Relaxed point defects in AuInO2 (R-3m)

Each is one defect in a periodic cell, named by the atoms that it adds and removes. Nearby atoms may have rearranged, and its site needn't be the most stable one. Unless it was free, the lattice is the bulk crystal's, which may come from another functional.

One Au vacancy (Au15In16O32, charge -1), relaxed in r2SCAN:
63
Lattice="6.639 -3.833 -6.1827 0 7.666 -6.1827 6.639 3.833 6.1827" pbc="T T T"
O 6.641 3.833 -10.294
In 5.015 2.894 -9.328
In 8.267 2.894 -9.328
In 6.641 5.709 -9.325
O 6.642 1.887 -8.222
O 4.956 4.804 -8.223
O 8.327 4.803 -8.223
Au 4.967 -0.933 -6.185
Au 8.31 -0.931 -6.185
Au 3.321 1.919 -6.186
Au 6.639 1.904 -6.183
Au 4.967 4.8 -6.183
Au 8.314 4.799 -6.183
O 4.974 -0.948 -4.145
O 8.309 -0.948 -4.145
O 3.301 1.904 -4.127
O 6.642 1.917 -4.133
O 9.982 1.903 -4.127
O 1.665 4.779 -4.146
O 4.982 4.79 -4.133
O 8.301 4.79 -4.133
O 11.617 4.779 -4.147
O 3.334 7.669 -4.149
O 6.641 7.69 -4.13
O 9.948 7.669 -4.148
In 3.322 -1.917 -3.094
In 4.978 0.951 -3.093
In 8.306 0.951 -3.094
In 0.003 3.832 -3.094
In 3.313 3.832 -3.094
In 6.642 3.832 -3.095
In 9.97 3.832 -3.095
In 4.977 6.714 -3.096
In 8.306 6.714 -3.096
O 6.642 -0.025 -2.06
O 4.983 2.875 -2.056
O 8.301 2.875 -2.057
O 6.641 5.748 -2.057
O 3.301 5.761 -2.062
O 9.982 5.761 -2.063
O 3.335 -0.004 -2.041
O 9.949 -0.004 -2.04
O 1.666 2.886 -2.042
O 11.618 2.886 -2.042
O 4.974 8.613 -2.044
O 8.309 8.613 -2.044
Au 3.342 0.004 -0.003
Au 6.641 0.001 -0.004
Au 9.938 0.002 -0.003
Au 4.964 2.87 -0.006
Au 8.316 2.871 -0.007
Au 3.321 5.751 -0.003
Au 6.639 5.768 -0.007
Au 4.969 8.603 -0.004
Au 8.312 8.603 -0.004
O 4.956 2.862 2.034
O 8.328 2.861 2.033
O 6.641 5.778 2.033
In 3.322 1.916 3.089
In 6.642 1.956 3.135
In 5.017 4.771 3.139
In 8.267 4.772 3.138
O 6.642 3.831 4.104

One In vacancy (Au16In15O32, charge -3), relaxed in r2SCAN:
63
Lattice="6.639 -3.833 -6.1827 0 7.666 -6.1827 6.639 3.833 6.1827" pbc="T T T"
O 6.638 3.834 -10.329
O 6.638 1.93 -8.264
O 4.992 4.784 -8.263
O 8.285 4.785 -8.263
Au 4.977 -0.951 -6.183
Au 6.64 1.827 -6.213
Au 3.32 1.915 -6.184
Au 4.906 4.832 -6.212
Au 8.372 4.833 -6.213
Au 3.322 7.664 -6.183
Au 6.64 7.664 -6.184
O 6.638 1.701 -4.227
O 9.985 1.901 -4.15
O 4.796 4.896 -4.225
O 8.482 4.896 -4.226
O 6.638 7.694 -4.151
O 4.963 -0.959 -4.132
O 8.313 -0.959 -4.132
O 3.293 1.902 -4.149
O 1.65 4.78 -4.132
O 11.627 4.779 -4.132
O 3.324 7.678 -4.132
O 9.952 7.678 -4.133
In 6.638 -1.899 -3.109
In 1.674 0.966 -3.075
In 5.02 1.03 -3.091
In 8.257 1.03 -3.093
In 11.604 0.965 -3.075
In 3.401 3.832 -3.092
In 9.877 3.831 -3.092
In 5.02 6.636 -3.092
In 8.256 6.635 -3.092
In 1.673 6.7 -3.109
In 11.603 6.7 -3.109
In 6.638 9.562 -3.075
In 9.958 9.581 -3.092
O 3.325 -0.014 -2.052
O 9.953 -0.014 -2.052
O 1.65 2.886 -2.051
O 11.628 2.885 -2.051
O 4.963 8.623 -2.051
O 8.313 8.623 -2.051
O 6.639 -0.03 -2.035
O 4.795 2.768 -1.957
O 8.482 2.768 -1.958
O 3.293 5.763 -2.036
O 9.984 5.762 -2.036
O 6.638 5.965 -1.956
Au 0.001 -0.001 -0.001
Au 9.959 -0.001 -0.001
Au 4.907 2.83 0.029
Au 8.372 2.83 0.029
Au 1.663 2.881 -0.001
Au 3.32 5.748 -0.001
Au 6.639 5.836 0.03
Au 4.977 8.616 0
Au 8.3 8.617 0
O 4.992 2.881 2.079
O 8.285 2.881 2.079
O 6.639 5.734 2.08
In 3.319 1.916 3.091
In 6.639 7.665 3.091
O 6.639 3.83 4.144

One interstitial O atom (Au16In16O33, charge -2), loosely relaxed in r2SCAN:
65
Lattice="6.639 -3.833 -6.1827 0 7.666 -6.1827 6.639 3.833 6.1827" pbc="T T T"
O 8.297 4.796 -10.791
O 6.256 3.61 -10.371
In 6.643 0.038 -9.256
In 3.355 5.731 -9.261
In 4.919 2.84 -9.08
O 6.702 1.937 -8.219
O 5.03 4.837 -8.221
O 8.302 4.789 -8.219
Au 8.3 -0.689 -6.204
Au 6.692 1.958 -6.162
Au 9.905 1.96 -6.162
Au 5.038 4.821 -6.163
Au 8.302 4.794 -6.198
Au 11.559 4.821 -6.163
Au 3.554 7.54 -6.205
Au 13.043 7.537 -6.205
Au 6.65 7.596 -6.161
Au 9.95 7.599 -6.161
Au 3.286 1.898 -6.112
O 4.98 -0.959 -4.155
O 8.298 -0.511 -4.188
O 1.66 4.792 -4.156
O 3.703 7.443 -4.19
O 3.318 1.915 -4.077
O 9.966 1.95 -4.095
O 6.632 1.95 -4.096
O 5.008 4.768 -4.096
O 8.301 4.791 -4.125
O 11.591 4.768 -4.095
O 6.677 7.65 -4.095
O 9.921 7.65 -4.095
In 6.75 -1.981 -3.37
In 1.659 6.837 -3.378
In 5.011 0.935 -3.072
In 11.588 0.934 -3.073
In 6.639 3.832 -3.104
In 9.961 3.831 -3.1
In 3.318 3.871 -3.073
In 8.3 6.706 -3.091
In 6.606 9.564 -3.076
In 1.66 0.959 -3.003
In 8.299 1.031 -2.896
In 5.041 6.672 -2.898
O 3.342 -0.016 -2.056
O 1.661 2.903 -2.055
O 6.629 -0.068 -2.035
O 9.97 -0.067 -2.036
O 4.984 2.874 -2.039
O 11.618 2.873 -2.037
O 8.3 2.95 -1.979
O 6.701 5.71 -1.977
O 9.9 5.711 -1.976
O 3.259 5.771 -2.037
O 8.301 8.623 -2.035
O 4.93 8.668 -2.039
Au 5.002 2.882 -0.007
Au 11.6 2.881 -0.006
Au 8.298 8.606 -0.005
Au 8.294 2.921 0.069
Au 6.667 5.728 0.069
O 4.979 2.873 2.027
O 8.299 2.878 2.104
O 6.642 5.747 2.105
In 3.207 1.853 2.808
O 6.618 3.817 4.128

One interstitial O atom (Au16In16O33, charge -1, atomic moments summing to 0.9 μB), loosely relaxed in r2SCAN:
65
Lattice="6.639 -3.833 -6.1827 0 7.666 -6.1827 6.639 3.833 6.1827" pbc="T T T"
O 6.313 3.61 -10.339
In 6.643 0.026 -9.257
In 3.349 5.731 -9.26
In 4.927 2.84 -9.066
O 8.301 4.791 -8.293
O 6.706 1.922 -8.204
O 5.031 4.841 -8.214
Au 6.708 1.93 -6.156
Au 9.89 1.937 -6.158
Au 5.036 4.838 -6.161
Au 8.3 4.799 -6.249
Au 11.561 4.835 -6.161
Au 3.537 7.523 -6.188
Au 13.06 7.518 -6.183
Au 6.63 7.598 -6.159
Au 9.968 7.601 -6.157
Au 8.305 -0.693 -6.15
O 4.975 -0.96 -4.165
O 1.661 4.776 -4.157
O 8.299 4.794 -4.169
O 3.641 7.455 -4.159
O 8.307 -0.517 -4.146
O 3.31 1.911 -4.078
O 6.643 1.944 -4.096
O 9.956 1.945 -4.097
O 4.997 4.78 -4.1
O 11.6 4.779 -4.1
O 6.655 7.649 -4.097
O 9.944 7.648 -4.096
In 6.728 -1.961 -3.365
In 1.658 6.805 -3.364
In 5.006 0.938 -3.078
In 11.593 0.938 -3.079
In 6.641 3.84 -3.121
In 9.958 3.839 -3.118
In 3.317 3.859 -3.07
In 8.299 6.703 -3.113
In 6.612 9.566 -3.075
In 1.661 0.956 -2.996
In 8.3 1.045 -2.857
In 5.032 6.675 -2.891
O 6.621 -0.064 -2.029
O 9.98 -0.062 -2.027
O 3.346 -0.021 -2.042
O 1.661 2.9 -2.011
O 4.989 2.875 -2.043
O 11.613 2.874 -2.043
O 8.3 2.972 -1.979
O 6.701 5.713 -1.986
O 9.897 5.711 -1.984
O 3.255 5.758 -2.025
O 8.301 8.613 -2.041
O 4.93 8.672 -2.031
Au 5.008 2.875 -0.014
Au 11.594 2.873 -0.016
Au 8.3 8.589 -0.01
Au 8.297 2.945 0.068
Au 6.679 5.726 0.063
Au 9.915 5.727 0.065
O 1.65 1.013 1.462
O 4.986 2.873 2.019
O 8.299 2.881 2.103
O 6.65 5.744 2.104
In 3.231 1.874 2.819
O 6.616 3.815 4.145

One interstitial Au atom (Au17In16O32, charge +1), loosely relaxed in r2SCAN:
65
Lattice="6.639 -3.833 -6.1827 0 7.666 -6.1827 6.639 3.833 6.1827" pbc="T T T"
Au 6.661 3.845 -12.307
O 6.644 3.83 -10.275
In 8.282 2.858 -9.187
In 6.623 5.751 -9.218
O 8.348 4.831 -8.277
O 6.607 1.908 -8.204
O 4.963 4.758 -8.222
Au 4.952 -0.923 -6.158
Au 7.91 -0.638 -6.17
Au 6.573 1.943 -6.156
Au 5.001 4.698 -6.175
Au 8.351 4.836 -6.226
Au 11.561 4.835 -6.226
Au 3.261 6.96 -6.164
Au 9.951 7.596 -6.223
Au 3.323 1.896 -6.128
Au 9.96 1.908 -6.121
Au 6.606 7.686 -6.128
O 8.318 4.806 -4.17
O 11.599 4.803 -4.169
O 9.956 7.63 -4.172
O 4.985 -0.947 -4.114
O 8.167 -0.856 -4.125
O 6.62 1.909 -4.112
O 9.96 1.925 -4.085
O 1.658 4.779 -4.128
O 4.975 4.787 -4.132
O 3.304 7.471 -4.111
O 6.624 7.67 -4.097
O 3.322 1.903 -4.047
In 6.669 3.853 -3.158
In 3.319 3.842 -3.05
In 9.958 3.851 -3.088
In 8.303 6.701 -3.099
In 11.608 6.697 -3.094
In 1.656 0.953 -3.024
In 4.978 0.956 -3.005
In 8.29 0.983 -3.014
In 11.623 0.987 -2.997
In 4.985 6.695 -3.019
In 6.649 9.588 -3.037
O 9.953 -0.057 -2.084
O 4.922 8.664 -2.099
O 3.305 -0.143 -2.037
O 6.618 0.011 -1.979
O 1.582 2.943 -2.03
O 8.304 2.909 -2.031
O 11.613 2.913 -2.024
O 5.064 2.963 -2.032
O 3.319 5.723 -1.976
O 9.955 5.75 -2.012
O 6.668 5.752 -2.026
O 8.305 8.59 -2.038
Au 3.401 1.792 -0.023
Au 8.332 2.896 0.015
Au 5.418 3.301 0.017
Au 6.716 5.814 0.022
Au 8.263 8.508 0.01
O 8.29 2.88 2.059
O 5.112 2.998 2.067
O 6.656 5.751 2.068
In 3.317 1.922 2.886
In 9.956 1.87 3.009
In 6.61 7.683 3.038
O 6.661 3.846 4.206

One interstitial Au atom (Au17In16O32, charge +2, atomic moments summing to 1 μB), loosely relaxed in r2SCAN:
65
Lattice="6.639 -3.833 -6.1827 0 7.666 -6.1827 6.639 3.833 6.1827" pbc="T T T"
Au 6.616 3.85 -12.333
O 6.621 3.803 -10.295
In 6.605 5.718 -9.266
In 9.924 5.725 -9.254
In 6.621 0.009 -9.193
In 8.262 2.842 -9.198
O 6.612 1.908 -8.181
O 4.94 4.766 -8.225
O 8.272 4.78 -8.203
Au 4.98 4.761 -6.185
Au 8.267 4.781 -6.168
Au 11.562 4.798 -6.152
Au 3.065 7.219 -6.171
Au 9.89 7.655 -6.186
Au 6.646 1.897 -6.148
O 9.93 7.645 -4.153
O 4.957 -0.98 -4.132
O 8.273 -0.985 -4.133
O 3.278 1.854 -4.143
O 6.645 1.886 -4.126
O 9.948 1.913 -4.128
O 1.639 4.774 -4.123
O 4.986 4.801 -4.143
O 8.271 4.774 -4.132
O 11.606 4.786 -4.113
O 3.24 7.542 -4.123
O 6.593 7.683 -4.148
In 4.949 0.925 -3.097
In 8.272 0.942 -3.078
In 3.317 3.803 -3.13
In 6.62 3.827 -3.081
In 9.939 3.832 -3.078
In 4.953 6.691 -3.076
In 8.283 6.71 -3.132
In 11.59 6.692 -3.076
In 9.924 9.543 -3.14
In 11.595 0.96 -3.046
In 6.589 9.58 -3.029
O 4.953 2.851 -2.134
O 3.234 -0.125 -2.035
O 6.601 -0.032 -2.026
O 9.896 -0.001 -2.025
O 1.677 2.866 -2.006
O 8.274 2.868 -2.024
O 11.587 2.869 -2.02
O 3.316 5.698 -2.005
O 9.925 5.745 -2.04
O 6.666 5.842 -2.026
O 4.921 8.584 -2.012
O 8.266 8.613 -2.028
Au 6.574 0.007 0.006
Au 4.333 1.762 0.005
Au 1.697 2.864 0.021
Au 8.219 2.856 0.005
Au 11.587 2.863 0.015
Au 5.59 3.941 0.027
Au 3.339 5.706 0.023
Au 9.931 5.702 -0.002
Au 6.835 6.172 0.021
Au 8.268 8.611 0.016
O 8.232 2.851 2.032
O 6.669 5.844 2.066
O 4.952 2.871 2.165
In 8.271 4.775 3.105
O 6.629 3.86 4.174

One interstitial In atom (Au16In17O32, charge +1), loosely relaxed in r2SCAN:
65
Lattice="6.639 -3.833 -6.1827 0 7.666 -6.1827 6.639 3.833 6.1827" pbc="T T T"
O 6.622 3.78 -10.288
In 6.648 -0.046 -9.214
In 8.3 2.829 -9.219
In 6.629 5.702 -9.107
In 9.964 5.704 -9.127
O 6.583 1.934 -8.194
O 4.942 4.745 -8.166
O 8.301 4.695 -8.122
Au 8.332 0.453 -6.19
Au 3.33 1.892 -6.159
Au 13.133 7.428 -6.162
Au 3.432 7.491 -6.163
Au 5.035 -1.002 -6.109
Au 6.362 2.178 -6.147
Au 8.305 4.717 -6.088
Au 1.666 4.752 -6.141
Au 4.93 4.773 -6.125
O 5.009 -1.014 -4.07
O 3.353 1.878 -4.129
O 6.546 1.971 -4.102
O 10.058 1.977 -4.101
O 4.967 4.746 -4.09
O 11.63 4.747 -4.094
O 1.662 4.756 -4.08
O 8.3 4.751 -4.056
O 3.333 7.62 -4.11
O 6.647 7.631 -4.131
O 9.953 7.63 -4.129
O 8.29 -1.177 -4.032
In 8.3 0.908 -3.245
In 5.003 6.676 -3.094
In 8.3 6.677 -3.07
In 11.595 6.673 -3.087
In 6.64 9.534 -3.095
In 9.957 9.534 -3.086
In 4.978 0.925 -3.04
In 11.621 0.924 -3.039
In 3.312 3.789 -3.021
In 6.631 3.807 -2.987
In 9.968 3.807 -2.983
O 1.656 2.714 -2.069
O 8.3 2.777 -2.051
O 3.313 -0.068 -2.033
O 6.666 0.014 -2.032
O 9.931 0.011 -2.035
O 4.951 2.843 -1.969
O 11.653 2.843 -1.967
O 6.646 5.738 -2.015
O 9.953 5.736 -2.011
O 3.382 5.778 -2.009
O 5.013 8.582 -1.989
O 8.298 8.589 -2.014
Au 6.667 0.012 0.007
Au 9.939 0.01 0.006
Au 8.307 2.767 -0.019
Au 6.647 5.721 0.019
Au 3.619 6.031 0.038
In 1.593 1.787 0.071
Au 4.941 2.839 0.07
Au 5.03 8.608 0.053
O 8.301 2.795 2.024
O 4.948 2.822 2.107
O 6.607 5.707 2.051
In 8.301 4.721 2.96
O 6.643 3.758 4.149

O in place of one Au atom (Au15In16O33, charge -1), loosely relaxed in r2SCAN:
64
Lattice="6.639 -3.833 -6.1827 0 7.666 -6.1827 6.639 3.833 6.1827" pbc="T T T"
O 6.643 3.832 -10.31
In 5.019 2.895 -9.347
In 8.261 2.899 -9.344
In 3.33 5.739 -9.267
In 6.64 5.704 -9.341
O 6.641 1.888 -8.232
O 4.967 4.794 -8.221
O 8.323 4.801 -8.228
Au 4.939 -0.89 -6.182
Au 3.335 1.936 -6.2
Au 6.619 1.918 -6.193
Au 9.937 1.933 -6.192
Au 4.969 4.796 -6.177
Au 8.288 4.798 -6.189
Au 6.63 7.648 -6.197
O 8.308 -0.954 -4.167
O 11.611 4.774 -4.162
O 9.946 7.667 -4.153
O 4.967 -0.947 -4.145
O 3.326 1.93 -4.136
O 6.602 1.945 -4.139
O 9.933 1.928 -4.136
O 1.65 4.763 -4.143
O 4.97 4.796 -4.119
O 8.262 4.795 -4.135
O 3.341 7.692 -4.142
O 6.638 7.661 -4.137
In 9.962 -1.897 -3.074
In 1.693 0.953 -3.085
In 4.977 0.954 -3.084
In 8.248 0.963 -3.13
In 3.306 3.844 -3.076
In 6.615 3.844 -3.062
In 13.261 3.824 -3.091
In 9.935 3.859 -3.112
In 4.97 6.716 -3.084
In 8.304 6.7 -3.095
In 6.667 9.564 -3.054
In 11.534 0.994 -2.981
O 6.622 -0.033 -2.071
O 1.654 2.875 -2.055
O 8.277 2.882 -2.06
O 3.287 5.771 -2.065
O 9.983 5.77 -2.073
O 3.366 -0.009 -2.04
O 9.802 0 -2.043
O 4.964 2.879 -2.011
O 11.568 2.971 -2.042
O 6.63 5.754 -2.012
O 4.984 8.617 -2.05
O 8.338 8.566 -2.043
Au 3.37 0.013 0.002
Au 9.867 0.003 -0.005
Au 1.668 2.878 -0.016
Au 8.301 2.867 -0.01
Au 4.973 8.603 -0.012
Au 8.319 8.57 -0.001
Au 5.003 2.904 0.055
Au 6.616 5.706 0.054
O 8.322 2.861 2.033
O 5.021 2.919 2.122
O 6.604 5.684 2.126
O 7.169 3.548 4.393
O 5.828 4.016 4.886

O in place of one In atom (Au16In15O33, charge -3), relaxed in r2SCAN:
64
Lattice="6.639 -3.833 -6.1827 0 7.666 -6.1827 6.639 3.833 6.1827" pbc="T T T"
O 6.666 3.851 -10.33
In 9.973 5.758 -9.233
O 6.659 1.944 -8.325
O 5.016 4.797 -8.323
O 8.298 4.792 -8.253
Au 6.7 1.796 -6.297
Au 4.91 4.912 -6.293
Au 5.001 -0.929 -6.211
Au 8.291 -0.924 -6.209
Au 3.332 1.931 -6.201
Au 1.693 4.799 -6.211
Au 8.365 4.832 -6.206
Au 3.335 7.646 -6.205
O 6.721 1.596 -4.335
O 4.744 5.022 -4.331
O 4.99 -0.967 -4.173
O 3.315 1.917 -4.16
O 10.022 1.907 -4.151
O 1.657 4.807 -4.173
O 8.462 4.883 -4.222
O 6.66 7.724 -4.155
O 8.347 -0.965 -4.138
O 11.622 4.788 -4.147
O 3.332 7.712 -4.136
O 9.956 7.671 -4.145
In 5.062 1.023 -3.197
In 3.418 3.873 -3.194
In 6.668 -1.88 -3.124
In 1.707 0.986 -3.059
In 8.287 1.037 -3.101
In 9.882 3.841 -3.104
In 8.266 6.634 -3.106
In 1.703 6.715 -3.121
In 5.037 6.66 -3.101
In 11.619 6.71 -3.134
In 11.631 1.003 -3.018
In 6.686 9.569 -3.019
O 5.375 3.088 -2.505
O 3.366 -0.031 -2.091
O 6.634 0.006 -2.052
O 1.653 2.931 -2.091
O 11.645 2.928 -2.068
O 3.321 5.742 -2.051
O 8.358 8.617 -2.068
O 9.953 0.009 -2.038
O 8.501 2.772 -1.962
O 10 5.773 -2.049
O 6.648 5.983 -1.961
O 4.984 8.614 -2.039
O 4.295 2.491 -1.593
Au 0.049 0.034 0.013
Au 6.638 0.042 -0.012
Au 9.948 0.009 -0.001
Au 8.365 2.852 0.022
Au 3.352 5.736 -0.009
Au 6.645 5.828 0.024
Au 4.98 8.611 -0.002
Au 4.763 2.755 0.28
O 8.292 2.9 2.074
O 6.656 5.731 2.074
O 5.058 2.918 2.238
In 9.977 1.923 3.041
In 6.654 7.68 3.039
O 6.693 3.863 4.173

O in place of one In atom (Au16In15O33, charge -5), loosely relaxed in r2SCAN:
64
Lattice="6.639 -3.833 -6.1827 0 7.666 -6.1827 6.639 3.833 6.1827" pbc="T T T"
O 6.661 3.847 -10.385
O 6.661 1.912 -8.313
O 4.987 4.807 -8.31
O 8.253 4.763 -8.336
Au 6.635 1.844 -6.26
Au 4.915 4.82 -6.257
Au 8.388 4.843 -6.273
Au 3.274 7.602 -6.273
Au 9.92 1.927 -6.202
Au 3.447 1.978 -6.181
Au 11.505 4.806 -6.238
Au 6.628 7.627 -6.202
Au 9.922 7.56 -6.242
O 6.613 1.7 -4.254
O 8.556 4.938 -4.31
O 4.943 -0.97 -4.175
O 8.24 -0.999 -4.227
O 3.252 1.878 -4.155
O 9.927 1.929 -4.173
O 1.634 4.762 -4.172
O 11.592 4.761 -4.188
O 4.783 4.872 -4.248
O 3.259 7.631 -4.231
O 6.632 7.633 -4.175
O 9.921 7.652 -4.19
In 11.63 6.712 -3.27
In 8.233 0.948 -3.188
In 4.94 6.65 -3.186
In 6.602 -1.907 -3.116
In 4.985 1.006 -3.132
In 11.502 0.961 -3.054
In 3.364 3.811 -3.129
In 1.651 6.672 -3.123
In 6.583 9.47 -3.044
In 9.669 3.872 -2.828
In 8.196 6.438 -2.833
O 9.939 -0.171 -2.13
O 3.295 -0.049 -2.125
O 6.596 -0.04 -2.068
O 1.605 2.871 -2.121
O 11.629 2.898 -2.071
O 3.263 5.732 -2.069
O 8.331 8.619 -2.066
O 4.814 8.691 -2.125
O 4.763 2.749 -2.006
O 10.278 5.929 -2
O 8.914 2.201 -1.763
O 6.376 6.64 -1.767
O 8.127 4.693 -1.658
Au 1.59 2.86 -0.086
Au 4.906 2.833 -0.021
Au 11.627 2.877 -0.035
Au 8.31 8.622 -0.031
Au 8.396 2.618 0.102
Au 6.475 5.975 0.097
O 4.992 2.879 2.007
O 8.178 2.861 2.112
O 6.574 5.65 2.106
In 3.275 1.889 2.931
In 9.914 1.858 2.995
In 6.568 7.652 2.997
In 8.254 4.762 3.08
O 6.573 3.791 4.124
Au 6.608 3.816 6.138

Au in place of one O atom (Au17In16O31, charge +1), loosely relaxed in r2SCAN:
64
Lattice="6.639 -3.833 -6.1827 0 7.666 -6.1827 6.639 3.833 6.1827" pbc="T T T"
In 6.639 -0.058 -9.223
In 3.315 5.728 -9.243
In 9.961 5.728 -9.242
O 5.072 4.746 -8.352
O 8.204 4.744 -8.352
O 6.638 1.919 -8.274
Au 5.046 4.763 -6.266
Au 8.233 4.762 -6.265
Au 6.639 1.938 -6.196
Au 1.794 4.559 -6.159
Au 11.48 4.557 -6.159
Au 3.326 7.643 -6.163
Au 6.639 7.634 -6.179
Au 9.953 7.64 -6.163
Au 6.651 -2.661 -5.949
O 4.986 4.765 -4.192
O 8.29 4.765 -4.189
O 4.862 -0.855 -4.127
O 8.418 -0.85 -4.126
O 3.311 1.881 -4.115
O 6.639 1.903 -4.135
O 9.967 1.882 -4.115
O 1.716 4.629 -4.113
O 11.56 4.626 -4.113
O 3.332 7.642 -4.126
O 9.943 7.641 -4.126
O 6.638 7.68 -4.122
In 6.64 -1.862 -3.29
In 3.371 3.786 -3.073
In 6.638 3.819 -3.123
In 9.907 3.786 -3.07
In 1.712 6.632 -3.107
In 11.563 6.633 -3.105
In 4.998 6.675 -3.124
In 8.278 6.675 -3.123
In 1.647 0.924 -3.047
In 4.976 0.967 -3.021
In 8.303 0.969 -3.018
In 6.638 9.588 -2.985
O 6.641 -0.045 -2.055
O 3.314 -0.023 -2.004
O 9.967 -0.023 -2.004
O 1.697 2.889 -1.997
O 5.007 2.872 -2.012
O 8.271 2.874 -2.01
O 11.583 2.886 -1.998
O 3.345 5.716 -2.04
O 6.638 5.713 -2.047
O 9.933 5.716 -2.039
O 4.949 8.554 -2.006
O 8.327 8.555 -2.006
Au 5.015 2.849 0.045
Au 8.262 2.849 0.046
Au 1.836 3.081 0.025
Au 11.442 3.073 0.024
Au 3.331 5.72 0.015
Au 6.639 5.704 0.013
Au 9.947 5.72 0.016
Au 6.632 10.243 0.851
O 4.99 2.832 2.091
O 8.286 2.833 2.092
O 6.64 5.731 2.068
In 4.994 4.757 3.134
O 6.64 3.861 4.199

Au in place of one In atom (Au17In15O32, charge -1, atomic moments summing to 1 μB), loosely relaxed in r2SCAN:
64
Lattice="6.639 -3.833 -6.1827 0 7.666 -6.1827 6.639 3.833 6.1827" pbc="T T T"
O 6.644 3.837 -10.325
In 4.993 2.882 -9.269
O 8.291 4.79 -8.289
O 6.653 1.923 -8.219
O 4.993 4.802 -8.227
Au 8.435 4.868 -6.26
Au 8.257 -0.953 -6.186
Au 6.632 1.936 -6.163
Au 4.971 4.78 -6.173
Au 3.298 7.629 -6.184
Au 6.636 7.661 -6.186
O 8.615 4.967 -4.279
O 3.284 1.895 -4.15
O 4.972 -0.941 -4.134
O 8.298 -0.938 -4.139
O 6.608 1.9 -4.121
O 9.964 1.91 -4.142
O 1.662 4.781 -4.135
O 4.911 4.785 -4.138
O 11.68 4.808 -4.14
O 3.327 7.659 -4.138
O 6.638 7.664 -4.142
O 10.004 7.708 -4.141
In 6.635 -1.903 -3.11
In 4.951 0.965 -3.057
In 8.287 0.981 -3.09
In 11.611 0.962 -3.085
In 3.307 3.806 -3.06
Au 6.638 3.83 -3.094
In 9.969 3.855 -3.131
In 1.665 6.699 -3.105
In 4.988 6.68 -3.097
In 8.324 6.696 -3.133
In 6.641 9.563 -3.082
O 9.948 0.001 -2.052
O 8.365 2.876 -2.051
O 11.614 2.88 -2.055
O 6.668 5.761 -2.068
O 4.978 8.6 -2.05
O 8.302 8.602 -2.055
O 3.272 -0.048 -2.048
O 6.637 -0.004 -2.048
O 1.595 2.853 -2.049
O 3.311 5.751 -2.046
O 9.991 5.766 -2.038
O 4.66 2.694 -1.91
Au 9.977 0.029 -0.005
Au 8.303 2.88 -0.015
Au 11.609 2.892 -0.003
Au 3.316 5.745 -0.003
Au 6.642 5.724 -0.025
Au 9.954 5.744 -0.003
Au 5.018 8.614 -0.003
Au 8.303 8.6 -0.004
Au 6.636 11.494 -0.003
Au 4.841 2.793 0.071
O 8.282 2.859 2.038
O 6.622 5.737 2.03
O 4.984 2.871 2.099
In 3.318 1.914 3.088
In 9.957 1.914 3.088
In 8.282 4.779 3.082
In 6.638 7.664 3.087
O 6.631 3.822 4.137

In in place of one O atom (Au16In17O31, charge +1), loosely relaxed in r2SCAN:
64
Lattice="6.639 -3.833 -6.1827 0 7.666 -6.1827 6.639 3.833 6.1827" pbc="T T T"
Au 6.884 4.249 -11.273
In 6.64 0.007 -9.22
In 4.984 2.876 -9.239
In 3.346 5.757 -9.237
In 6.669 5.828 -9.108
O 6.69 2.005 -8.237
O 5.015 4.778 -8.194
O 8.352 4.796 -8.215
Au 9.804 1.718 -6.173
Au 6.671 2.001 -6.191
Au 8.417 4.802 -6.171
Au 6.652 7.637 -6.161
Au 5.028 -1.005 -6.124
Au 8.265 -0.927 -6.122
Au 3.296 1.936 -6.139
Au 4.974 4.814 -6.14
Au 3.361 7.649 -6.142
O 1.64 4.767 -4.16
O 4.994 -0.938 -4.081
O 8.317 -0.877 -4.086
O 3.266 1.9 -4.102
O 6.645 1.935 -4.149
O 9.951 1.89 -4.125
O 8.35 4.799 -4.128
O 4.975 4.852 -4.101
O 3.407 7.646 -4.101
O 6.66 7.577 -4.134
O 9.985 7.68 -4.121
O 11.638 4.804 -4
In 1.691 6.721 -3.151
In 4.964 0.987 -3.114
In 3.307 3.824 -3.131
In 6.65 3.856 -3.141
In 8.325 6.703 -3.062
In 1.631 0.929 -2.953
In 8.306 1.007 -3.047
In 9.994 3.84 -3.04
In 5.001 6.731 -2.912
O 5.07 8.814 -2.157
O 4.984 2.892 -2.104
O 8.291 8.65 -2.082
O 3.335 0 -1.997
O 9.97 0.008 -2.022
O 6.635 0.077 -2.009
O 11.641 2.823 -1.984
O 1.647 2.882 -1.983
O 8.311 2.915 -2.042
O 3.246 5.683 -2.037
O 6.697 5.708 -1.998
O 9.966 5.781 -1.989
In 5.738 10.055 -0.41
Au 4.953 2.923 -0.084
Au 9.968 0.043 0.016
Au 8.371 2.94 -0.013
Au 8.27 8.629 -0.032
Au 6.728 5.653 0.051
Au 4.773 7.607 0.069
O 4.955 2.935 1.934
O 8.391 2.92 2.019
O 6.683 5.726 2.098
In 6.682 1.919 2.78
In 3.338 1.942 3.023
In 5 4.781 3.092
O 6.584 3.686 4.131
